Relaxed surfaces of Zn2Al5Mo (P3)

Miller indices refer to the conventional cell with roughly a = 4.9 Å, c = 17.6 Å. A slab's termination, or an adsorbate's site, needn't be the most stable one. Unless it was free, the lattice is the bulk crystal's, which may come from another functional.

A (0001) slab (15 Al, 3 Mo and 6 Zn atoms), relaxed in r2SCAN with the first 12 atoms held:
24
Lattice="4.8906 0 0 -2.4453 4.2354 0 0 0 29.9683" pbc="T T F"
Zn 0 0 5.927
Zn 2.445 1.412 5.941
Zn 0 2.824 6.016
Al 0.79 1.445 8.243
Al -1.589 2.829 8.243
Al 0.799 4.197 8.243
Al 0 0 10.539
Al 2.445 1.412 10.46
Mo 0 2.824 10.472
Al -0.83 1.455 12.689
Al 1.601 2.789 12.689
Al -0.77 4.227 12.689
Al 0 0 14.812
Mo 2.445 1.412 14.843
Al 0 2.824 14.958
Al 3.245 0.024 17.08
Al 0.843 1.413 17.08
Al 3.248 2.799 17.08
Mo 0 0 19.138
Al 0 2.824 19.286
Al 2.445 1.412 19.356
Zn -0.892 1.561 21.467
Zn 1.539 2.682 21.467
Zn -0.647 4.228 21.467

A (0001) slab (15 Al, 3 Mo and 6 Zn atoms), relaxed in r2SCAN with the first 12 atoms held:
24
Lattice="4.8906 0 0 -2.4453 4.2354 0 0 0 29.9683" pbc="T T F"
Zn -0.893 1.563 6.004
Zn 1.538 2.681 6.004
Zn -0.645 4.227 6.004
Al 2.445 1.412 8.115
Al 0 2.824 8.19
Mo 0 0 8.329
Al 3.252 0.025 10.392
Al 0.841 1.406 10.392
Al 3.242 2.804 10.392
Al 0 2.824 12.529
Al 0 0 12.642
Mo 2.445 1.412 12.605
Al 1.659 0 14.776
Al -0.83 1.437 14.776
Al 1.616 2.799 14.776
Mo 0 2.824 16.94
Al 0 0 16.951
Al 2.445 1.412 17.026
Al 0.784 1.453 19.214
Al -1.58 2.83 19.214
Al 0.795 4.189 19.214
Zn 0 2.824 21.437
Zn 0 0 21.528
Zn 2.445 1.412 21.513

A (0001) slab with F added as an adsorbate (45 Al, 1 F, 9 Mo and 18 Zn atoms), relaxed in r2SCAN with the first 36 atoms held:
73
Lattice="0 8.4708 0 -7.336 4.2354 0 0 0 29.9683" pbc="T T F"
Zn 0 0 5.927
Zn -2.445 1.412 5.941
Zn -2.445 4.235 5.927
Zn -4.891 5.647 5.941
Zn 0 5.647 5.941
Zn -4.891 8.471 5.927
Zn -4.891 2.824 6.016
Zn 0 2.824 6.016
Zn -2.445 7.059 6.016
Al -1.589 2.829 8.243
Al -4.091 4.197 8.243
Al -6.546 5.68 8.243
Al -1.655 5.68 8.243
Al -4.035 7.064 8.243
Al -6.537 8.433 8.243
Al -1.646 8.433 8.243
Al -4.1 9.915 8.243
Al -6.48 11.3 8.243
Al 0 0 10.539
Al -2.445 1.412 10.46
Mo -4.891 2.824 10.472
Mo 0 2.824 10.472
Al -2.445 4.235 10.539
Al -4.891 5.647 10.46
Al 0 5.647 10.46
Mo -2.445 7.059 10.472
Al -4.891 8.471 10.539
Al -0.83 1.455 12.689
Al -3.29 2.789 12.689
Al -5.661 4.227 12.689
Al -0.77 4.227 12.689
Al -3.276 5.69 12.689
Al -5.735 7.024 12.689
Al -0.845 7.024 12.689
Al -3.215 8.463 12.689
Al -5.721 9.926 12.689
Mo -2.444 1.414 14.849
Al -2.445 4.238 14.816
Mo -4.892 5.647 14.849
Al -4.889 8.469 14.816
Al -0.002 8.47 14.816
Mo -7.335 9.881 14.849
Al -4.891 2.824 14.945
Al 0 2.824 14.949
Al -2.445 7.059 14.956
Al -1.656 2.811 17.073
Al -4.079 4.268 17.07
Al -6.497 5.631 17.073
Al -1.6 5.641 17.084
Al -4.095 7.035 17.084
Al -6.519 8.499 17.072
Al -1.641 8.5 17.084
Al -4.046 9.869 17.07
Al -6.547 11.275 17.07
Mo -7.327 4.234 19.164
Mo -2.451 4.228 19.165
Mo -4.894 8.479 19.164
Al -2.446 1.424 19.335
Al -4.891 2.823 19.252
Al 0 2.823 19.262
Al -4.902 5.641 19.336
Al -2.445 7.058 19.299
Al -7.326 9.875 19.337
Zn -3.379 2.638 21.447
Zn -5.486 4.225 21.448
Zn -5.808 10.076 21.447
Zn -0.96 1.198 21.453
Zn -0.927 4.464 21.455
Zn -3.283 5.714 21.5
Zn -5.452 7.038 21.454
Zn -0.862 7.005 21.501
Zn -3.193 8.455 21.499
F -0.001 2.821 22.372

A (0001) slab with F added as an adsorbate (45 Al, 1 F, 9 Mo and 18 Zn atoms), relaxed in r2SCAN with the first 36 atoms held:
73
Lattice="0 8.4708 0 -7.336 4.2354 0 0 0 29.9683" pbc="T T F"
Zn -0.893 1.563 6.004
Zn -3.352 2.681 6.004
Zn -5.536 4.227 6.004
Zn -0.645 4.227 6.004
Zn -3.338 5.798 6.004
Zn -5.798 6.916 6.004
Zn -0.907 6.916 6.004
Zn -3.091 8.463 6.004
Zn -5.783 10.034 6.004
Al -2.445 1.412 8.115
Al -4.891 5.647 8.115
Al 0 5.647 8.115
Al -4.891 2.824 8.19
Al 0 2.824 8.19
Al -2.445 7.059 8.19
Mo 0 0 8.329
Mo -2.445 4.235 8.329
Mo -4.891 8.471 8.329
Al -1.648 2.804 10.392
Al -4.084 4.261 10.392
Al -6.495 5.642 10.392
Al -1.604 5.642 10.392
Al -4.093 7.039 10.392
Al -6.529 8.496 10.392
Al -1.638 8.496 10.392
Al -4.049 9.877 10.392
Al -6.539 11.275 10.392
Al -4.891 2.824 12.529
Al 0 2.824 12.529
Al -2.445 7.059 12.529
Al 0 0 12.642
Mo -2.445 1.412 12.605
Al -2.445 4.235 12.642
Mo -4.891 5.647 12.605
Mo 0 5.647 12.605
Al -4.891 8.471 12.642
Al -0.831 1.436 14.779
Al -3.272 2.799 14.782
Al -5.673 4.232 14.773
Al -0.79 4.235 14.778
Al -3.273 5.669 14.777
Al -5.719 7.034 14.783
Al -0.832 7.033 14.769
Al -3.231 8.473 14.778
Al -5.717 9.909 14.775
Mo -4.875 2.824 16.941
Mo -0.013 2.821 16.945
Mo -2.441 7.058 16.923
Al -0.002 8.471 16.941
Al -2.449 1.417 17.045
Al -2.449 4.229 16.974
Al -4.883 5.637 17.029
Al -0.002 5.643 17.008
Al -4.885 8.478 16.956
Al -6.572 5.681 19.198
Al -1.655 5.695 19.212
Al -4.036 7.068 19.183
Al -6.556 8.424 19.196
Al -1.642 8.406 19.212
Al -6.502 11.3 19.168
Al -1.614 2.829 19.292
Al -4.111 4.183 19.279
Al -4.119 9.926 19.274
Zn -0.037 0.028 21.542
Zn -0.052 2.813 21.47
Zn -0.04 5.608 21.525
Zn -4.955 5.691 21.455
Zn -2.566 7.051 21.46
Zn -4.962 8.424 21.47
Zn -5.17 11.275 21.498
Zn -2.41 9.693 21.624
Zn -2.404 4.411 21.654
F -3.467 2.818 22.612

A (0001) slab (45 Al, 9 Mo and 18 Zn atoms), relaxed in r2SCAN with the first 36 atoms held:
72
Lattice="0 8.4708 0 -7.336 4.2354 0 0 0 29.9683" pbc="T T F"
Zn 0 0 5.927
Zn -2.445 1.412 5.941
Zn -2.445 4.235 5.927
Zn -4.891 5.647 5.941
Zn 0 5.647 5.941
Zn -4.891 8.471 5.927
Zn -4.891 2.824 6.016
Zn 0 2.824 6.016
Zn -2.445 7.059 6.016
Al -1.589 2.829 8.243
Al -4.091 4.197 8.243
Al -6.546 5.68 8.243
Al -1.655 5.68 8.243
Al -4.035 7.064 8.243
Al -6.537 8.433 8.243
Al -1.646 8.433 8.243
Al -4.1 9.915 8.243
Al -6.48 11.3 8.243
Al 0 0 10.539
Al -2.445 1.412 10.46
Mo -4.891 2.824 10.472
Mo 0 2.824 10.472
Al -2.445 4.235 10.539
Al -4.891 5.647 10.46
Al 0 5.647 10.46
Mo -2.445 7.059 10.472
Al -4.891 8.471 10.539
Al -0.83 1.455 12.689
Al -3.29 2.789 12.689
Al -5.661 4.227 12.689
Al -0.77 4.227 12.689
Al -3.276 5.69 12.689
Al -5.735 7.024 12.689
Al -0.845 7.024 12.689
Al -3.215 8.463 12.689
Al -5.721 9.926 12.689
Al 0 0 14.812
Mo -2.445 1.412 14.845
Al -2.445 4.235 14.812
Mo -4.891 5.647 14.845
Mo 0 5.647 14.845
Al -4.891 8.471 14.812
Al -4.891 2.824 14.955
Al 0 2.824 14.955
Al -2.445 7.059 14.955
Al -1.643 2.797 17.08
Al -4.092 4.26 17.08
Al -6.491 5.649 17.08
Al -1.601 5.649 17.08
Al -4.088 7.032 17.08
Al -6.538 8.495 17.08
Al -1.647 8.495 17.08
Al -4.046 9.885 17.08
Al -6.534 11.268 17.08
Mo 0 0 19.14
Mo -2.445 4.235 19.14
Mo -4.891 8.471 19.14
Al -4.891 2.824 19.285
Al 0 2.824 19.285
Al -2.445 7.059 19.285
Al -2.445 1.412 19.357
Al -4.891 5.647 19.357
Al 0 5.647 19.357
Zn -0.893 1.563 21.471
Zn -3.352 2.68 21.471
Zn -5.536 4.228 21.471
Zn -0.645 4.228 21.471
Zn -3.339 5.798 21.471
Zn -5.798 6.916 21.471
Zn -0.907 6.916 21.471
Zn -3.09 8.463 21.471
Zn -5.784 10.034 21.471
